Relaxed point defects in CuLiP2N4 (I-4)

Each is one defect in a periodic cell, named by the atoms that it adds and removes. Nearby atoms may have rearranged, and its site needn't be the most stable one. Unless it was free, the lattice is the bulk crystal's, which may come from another functional.

One Cu vacancy (Cu22Li23N92P46, charge -1), relaxed in r2SCAN:
183
Lattice="8.9257 4.4629 7.5512 -4.4629 8.9257 7.5512 2.2314 -6.6943 11.3268" pbc="T T T"
N 1.114 -0.746 2.813
P 0.002 -0.002 3.752
Cu 2.233 2.227 3.769
N 0.744 1.11 4.711
N 3.718 3.347 4.721
N -0.743 3.351 4.719
Li 2.229 -0.003 5.652
P 0.002 2.226 5.655
P 4.465 2.226 5.665
Li -2.23 4.47 5.663
Li 2.233 4.46 5.66
N 1.123 -1.486 6.606
N 3.339 1.48 6.604
N 1.119 2.973 6.603
N 5.574 2.969 6.607
N -1.097 5.936 6.618
N -3.324 7.407 6.603
Cu 0.002 -0.003 7.55
P 2.231 2.227 7.55
P -2.237 6.696 7.542
P 2.232 -2.236 7.557
Cu 4.459 -0.007 7.55
P 6.697 2.236 7.561
Cu 0.006 4.456 7.552
Cu 4.466 4.462 7.55
P 2.231 6.693 7.553
N 1.49 -3.341 8.499
N 2.977 -1.118 8.499
N 1.484 1.118 8.499
N 5.939 1.096 8.486
N -1.481 3.337 8.498
N 2.975 3.341 8.496
N 7.408 3.323 8.5
N -2.97 5.572 8.496
N 1.486 5.58 8.501
N 5.944 5.585 8.497
N -1.482 7.802 8.493
Li 4.46 -2.236 9.448
P 2.231 -0.001 9.443
Li 0.002 2.23 9.441
Li 4.472 2.231 9.435
P 6.703 4.447 9.412
P -2.229 4.463 9.437
P 2.232 4.461 9.441
Li -0.007 6.696 9.435
Li 4.468 6.692 9.438
P -2.24 8.938 9.411
P 2.216 -4.47 9.472
N 3.353 -3.713 10.389
N 1.111 -0.743 10.388
N 5.576 -0.745 10.388
N 3.35 0.747 10.384
N 1.114 3.714 10.385
N 5.573 3.721 10.385
N -1.109 5.205 10.384
N 3.348 5.208 10.384
N 7.812 5.204 10.367
N 1.112 8.176 10.384
N 5.57 8.181 10.386
N -1.111 9.663 10.383
Cu 2.232 -2.233 11.334
P -0.002 0.003 11.333
P 4.464 0.002 11.33
Cu 2.233 2.232 11.332
Cu 6.697 2.235 11.321
P -0.001 4.46 11.329
P 4.468 4.464 11.325
Cu -2.236 6.7 11.317
Cu 2.231 6.693 11.328
Cu 6.699 6.689 11.317
P -0.006 8.923 11.325
P 4.46 8.931 11.332
N 3.749 -5.556 12.278
N 0.738 -3.341 12.275
N 5.219 -3.329 12.263
N 3.718 -1.104 12.279
N 0.744 1.115 12.279
N 5.209 1.117 12.275
N -0.747 3.351 12.278
N 3.717 3.355 12.276
N 8.186 3.35 12.265
N 0.746 5.571 12.274
N 5.208 5.578 12.273
N -0.745 7.806 12.273
N 3.714 7.812 12.274
N 0.744 10.032 12.272
N 5.201 10.036 12.273
Li 2.238 -4.5 13.152
P 4.469 -2.23 13.214
Li 2.229 0 13.221
Li 6.697 0.001 13.216
P -0.004 2.233 13.226
P 4.462 2.234 13.217
P 8.93 2.234 13.211
Li -2.233 4.462 13.224
Li 2.231 4.462 13.22
Li 6.699 4.461 13.203
P 0.001 6.691 13.217
P 4.464 6.696 13.216
Li 2.234 8.931 13.22
P 4.476 11.166 13.244
N 3.344 -2.981 14.149
N 1.116 -1.486 14.161
N 5.584 -1.483 14.165
N -1.12 1.491 14.171
N 3.343 1.489 14.161
N 7.809 1.488 14.156
N 1.119 2.977 14.164
N 5.584 2.98 14.159
N -1.116 5.948 14.161
N 3.346 5.948 14.159
N 7.808 5.945 14.154
N 1.122 7.435 14.157
N 5.585 7.44 14.158
N 3.342 10.407 14.162
P 2.235 -2.234 15.096
P 6.698 -2.229 15.112
Cu -0.005 0 15.113
Cu 4.463 0.002 15.102
Cu 8.929 0.002 15.111
P 2.229 2.23 15.113
P 6.697 2.231 15.102
Cu -0.008 4.457 15.117
Cu 4.463 4.463 15.104
P 2.233 6.692 15.106
P 6.698 6.692 15.1
Cu 4.462 8.928 15.106
N 2.98 -1.12 16.042
N 5.949 1.12 16.045
N 1.485 5.583 16.049
N 5.95 5.581 16.047
N 7.446 -1.119 16.059
N 1.483 1.12 16.059
N -1.49 3.346 16.068
N 2.978 3.347 16.05
N 7.442 3.343 16.051
N 2.978 7.802 16.051
Li 4.458 11.193 16.923
P 2.233 -0.006 16.994
P 6.694 0.002 16.996
Li 4.463 2.232 16.992
Li 8.927 2.223 16.999
P 2.23 4.466 16.996
P 6.694 4.463 16.992
Li 4.466 6.696 16.99
P 2.229 8.926 16.989
Li 8.963 -2.225 17.059
Li -0.038 2.225 17.057
N 5.571 -0.748 17.933
N 10.018 -0.714 17.933
N 3.356 0.745 17.932
N 7.79 0.756 17.949
N 1.12 3.724 17.936
N 5.576 3.719 17.936
N 3.357 5.212 17.933
N 7.813 5.21 17.935
N 5.579 8.178 17.935
N 3.354 9.674 17.927
P 8.931 -0.002 18.873
Cu 2.228 2.23 18.877
Cu 6.689 2.236 18.885
P -0.003 4.457 18.89
P 4.464 4.466 18.883
Cu 2.239 6.699 18.882
Cu 6.694 6.695 18.884
P 4.464 8.928 18.874
N 5.206 1.111 19.827
N 3.716 3.352 19.824
N 8.175 3.359 19.831
N 5.211 5.576 19.829
N 3.722 7.817 19.827
N 5.212 10.037 19.822
P 4.459 2.231 20.768
P 8.921 2.23 20.769
Li 2.224 4.464 20.768
Li 6.692 4.467 20.783
P 4.466 6.698 20.774
N 5.576 2.976 21.712
N 3.343 5.951 21.712
N 5.584 7.438 21.72
Cu 4.466 4.468 22.666
P 6.693 6.695 22.682
N 5.949 5.582 23.619

One Li vacancy (Cu23Li22N92P46, charge -1), relaxed in r2SCAN:
183
Lattice="8.9257 4.4629 7.5512 -4.4629 8.9257 7.5512 2.2314 -6.6943 11.3268" pbc="T T T"
Cu -0.004 0.029 0.033
N 1.113 -0.746 2.83
Cu 2.201 2.225 3.746
P -0.007 0.014 3.758
N 0.746 1.106 4.725
N 3.72 3.349 4.715
N -0.744 3.352 4.727
Li 2.225 4.458 5.647
Li 2.228 0.003 5.656
P 0.001 2.229 5.653
P 4.463 2.235 5.659
Li -2.224 4.461 5.656
N 1.125 -1.487 6.608
N 3.346 1.486 6.605
N 1.119 2.973 6.607
N 5.582 2.975 6.607
N -1.121 5.946 6.604
N -3.343 7.438 6.613
P 2.23 2.23 7.549
Cu -0.001 4.462 7.547
P 2.23 6.692 7.547
P 2.233 -2.234 7.556
Cu 0.002 -0.002 7.552
Cu 4.462 -0.001 7.552
P 6.695 2.233 7.555
Cu 4.468 4.465 7.553
P -2.23 6.692 7.554
N 1.488 -3.344 8.498
N 2.978 -1.12 8.501
N 1.487 1.117 8.498
N 5.948 1.116 8.498
N -1.486 3.343 8.495
N 2.976 3.343 8.495
N 7.436 3.341 8.498
N -2.981 5.577 8.497
N 1.484 5.58 8.496
N 5.949 5.578 8.501
N -1.478 7.786 8.507
P 2.228 -0.003 9.446
Li 0.001 2.23 9.435
Li 4.46 2.227 9.436
P -2.232 4.461 9.438
P 2.231 4.462 9.438
Li 0.002 6.691 9.441
Li 4.473 6.692 9.436
P -2.236 8.93 9.431
P 2.232 -4.463 9.452
Li 4.462 -2.236 9.45
P 6.699 4.466 9.451
N 3.356 -3.718 10.378
N 1.111 -0.744 10.389
N 5.578 -0.746 10.385
N 3.352 0.744 10.384
N 1.111 3.716 10.381
N 5.557 3.704 10.373
N -1.114 5.206 10.383
N 3.345 5.208 10.384
N 7.781 5.182 10.411
N 1.114 8.178 10.381
N 5.573 8.181 10.381
N -1.109 9.668 10.38
P -0.002 0.001 11.332
P 4.463 -0.004 11.333
Cu 2.234 2.232 11.329
Cu 6.698 2.238 11.333
P -0.001 4.462 11.327
P 4.463 4.458 11.323
Cu -2.236 6.699 11.324
Cu 2.233 6.695 11.325
Cu 6.726 6.7 11.296
P -0.003 8.927 11.323
P 4.467 8.925 11.324
Cu 2.235 -2.262 11.359
N 3.744 -5.607 12.247
N 0.72 -3.321 12.247
N 5.21 -3.35 12.275
N 3.719 -1.11 12.275
N 0.748 1.118 12.274
N 5.209 1.114 12.274
N 8.192 3.346 12.273
N -0.746 3.352 12.275
N 3.714 3.351 12.279
N 0.745 5.575 12.272
N 5.207 5.573 12.267
N -0.746 7.812 12.271
N 3.719 7.814 12.273
N 0.745 10.036 12.272
N 5.208 10.039 12.273
P 4.458 -2.237 13.224
Li 2.231 -0.008 13.218
Li 6.699 0.002 13.211
P 0.001 2.232 13.218
P 4.463 2.231 13.219
P 8.93 2.234 13.214
Li -2.229 4.463 13.221
Li 2.232 4.464 13.216
Li 6.705 4.463 13.193
P 0 6.696 13.214
P 4.467 6.691 13.208
Li 2.234 8.929 13.211
P 4.468 11.158 13.221
N 5.604 -1.48 14.147
N 3.375 -2.953 14.184
N 1.117 -1.487 14.157
N -1.117 1.487 14.161
N 3.344 1.486 14.163
N 7.812 1.483 14.16
N 1.12 2.98 14.159
N 5.585 2.977 14.159
N -1.114 5.949 14.16
N 3.345 5.95 14.157
N 7.808 5.945 14.157
N 1.122 7.442 14.155
N 5.583 7.437 14.156
N 3.344 10.412 14.158
P 2.238 -2.248 15.085
P 6.697 -2.232 15.1
Cu 0.004 -0.004 15.101
Cu 4.463 -0.01 15.104
Cu 8.928 -0.002 15.106
P 2.231 2.233 15.107
P 6.698 2.227 15.104
Cu 0.001 4.463 15.108
Cu 4.465 4.463 15.101
P 2.234 6.696 15.102
P 6.698 6.691 15.098
Cu 4.463 8.925 15.1
N 2.97 -1.117 16.046
N 7.444 -1.123 16.049
N 5.951 1.115 16.047
N -1.485 3.344 16.049
N 2.979 3.348 16.048
N 1.49 5.587 16.047
N 5.95 5.581 16.046
N 2.978 7.808 16.048
N 1.483 1.126 16.053
N 7.443 3.341 16.05
Li 8.929 -2.228 17
P 2.229 -0.005 16.986
P 6.7 -0.005 16.994
Li -0.002 2.238 17.008
Li 4.464 2.228 16.989
Li 8.929 2.223 17.006
P 2.229 4.465 16.995
P 6.696 4.462 16.99
Li 4.465 6.694 16.987
P 2.232 8.927 16.994
Li 4.463 11.165 16.99
N 5.57 -0.751 17.928
N 10.035 -0.746 17.93
N 3.347 0.745 17.933
N 7.811 0.736 17.935
N 1.118 3.726 17.935
N 5.577 3.715 17.932
N 3.358 5.21 17.93
N 7.813 5.212 17.931
N 5.576 8.177 17.933
N 3.353 9.671 17.935
P 8.941 0.004 18.897
Cu 2.223 2.231 18.876
Cu 6.702 2.227 18.877
P -0.014 4.456 18.897
P 4.466 4.463 18.877
Cu 2.228 6.688 18.883
Cu 6.696 6.694 18.878
P 4.465 8.924 18.88
N 5.208 1.11 19.821
N 3.719 3.35 19.821
N 8.171 3.371 19.836
N 5.213 5.574 19.823
N 3.72 7.81 19.822
N 5.213 10.031 19.827
P 4.464 2.23 20.764
P 8.931 2.225 20.758
Li 2.225 4.462 20.764
Li 6.693 4.465 20.774
P 4.465 6.692 20.766
N 5.58 2.976 21.709
N 3.35 5.944 21.708
N 5.584 7.438 21.709
Cu 4.464 4.462 22.655
P 6.696 6.696 22.659
N 5.951 5.582 23.603
